Relaxed point defects in Pt2Si (I4/mmm)

Each is one defect in a periodic cell, named by the atoms that it adds and removes. Nearby atoms may have rearranged, and its site needn't be the most stable one. Unless it was free, the lattice is the bulk crystal's, which may come from another functional.

One Pt vacancy (Pt31Si16), relaxed in r2SCAN:
47
Lattice="0 -7.8905 -5.952 -7.8905 0 -5.952 0 7.8905 -5.952" pbc="T T T"
Si -5.924 -1.961 -14.879
Si -6.013 1.973 -14.911
Pt -5.928 -0.005 -13.389
Pt -5.928 3.95 -13.389
Si -3.957 -3.952 -11.905
Si -3.933 0.006 -11.905
Pt -5.964 -7.844 -10.416
Pt -3.97 -5.918 -10.424
Pt -5.964 -3.991 -10.416
Pt -1.979 -3.939 -10.416
Pt -3.945 -1.973 -10.416
Pt 0 -1.947 -10.408
Pt -5.911 -0.007 -10.416
Pt -1.927 0.046 -10.416
Pt -3.92 1.973 -10.424
Pt -5.911 3.952 -10.416
Si -1.877 1.973 -8.959
Si -1.995 -5.918 -8.937
Si -5.924 -1.984 -8.927
Si -1.966 -1.961 -8.927
Si -5.895 1.973 -8.937
Si -1.966 5.906 -8.927
Pt -3.976 -5.918 -7.464
Pt -3.915 1.973 -7.464
Pt -1.978 -7.881 -7.443
Pt -1.978 -3.955 -7.443
Pt -3.945 -1.973 -7.44
Pt 0 -2.003 -7.416
Pt -5.913 0.01 -7.443
Pt -1.963 -0.005 -7.437
Pt 0 1.973 -7.415
Pt -5.913 3.935 -7.443
Pt -1.963 3.95 -7.437
Pt -3.945 5.918 -7.44
Si -3.933 -3.952 -5.953
Si -3.957 0.006 -5.953
Si 0 -7.795 -5.921
Si 0 -4.04 -5.921
Si 0 -0.023 -5.943
Si 0 3.968 -5.943
Pt -1.927 -3.991 -4.464
Pt -3.945 -1.973 -4.464
Pt 0 -1.998 -4.456
Pt -1.979 -0.007 -4.464
Pt 0 1.973 -4.464
Pt 0 -1.942 -1.464
Pt 0 1.973 -1.513

One Si vacancy (Pt32Si15), relaxed in r2SCAN:
47
Lattice="0 -7.8905 -5.952 -7.8905 0 -5.952 0 7.8905 -5.952" pbc="T T T"
Pt -5.913 0 -13.389
Pt -1.938 0 -13.36
Si -3.895 0 -11.904
Pt -5.918 -3.94 -10.411
Pt -3.95 -1.973 -10.411
Pt -5.913 0 -10.419
Pt -1.938 0 -10.448
Pt -3.95 1.973 -10.411
Pt -5.918 3.94 -10.411
Si -5.943 -5.943 -8.964
Si -1.948 -1.948 -8.964
Si -1.948 1.948 -8.964
Si -5.943 5.943 -8.964
Si -5.943 -1.948 -8.892
Si -5.943 1.948 -8.892
Pt 0 -5.953 -7.408
Pt -3.95 -5.918 -7.445
Pt -5.918 -3.95 -7.445
Pt -1.973 -3.94 -7.445
Pt -3.94 -1.973 -7.445
Pt 0 -1.977 -7.437
Pt -5.953 0 -7.408
Pt -1.977 0 -7.437
Pt -3.94 1.973 -7.445
Pt 0 1.977 -7.437
Pt -1.973 3.94 -7.445
Pt -5.918 3.95 -7.445
Pt -3.95 5.918 -7.445
Pt 0 5.953 -7.408
Si 0 -3.996 -5.952
Si -3.945 -3.945 -5.952
Si -3.996 0 -5.952
Si 0 0 -5.952
Si -3.945 3.945 -5.952
Si 0 3.996 -5.952
Pt 0 -5.953 -4.496
Pt -1.973 -3.94 -4.459
Pt -3.94 -1.973 -4.459
Pt 0 -1.977 -4.467
Pt -5.953 0 -4.496
Pt -1.977 0 -4.467
Pt -3.94 1.973 -4.459
Pt 0 1.977 -4.467
Pt -1.973 3.94 -4.459
Pt 0 5.953 -4.496
Si -1.948 -1.948 -2.94
Si -1.948 1.948 -2.94
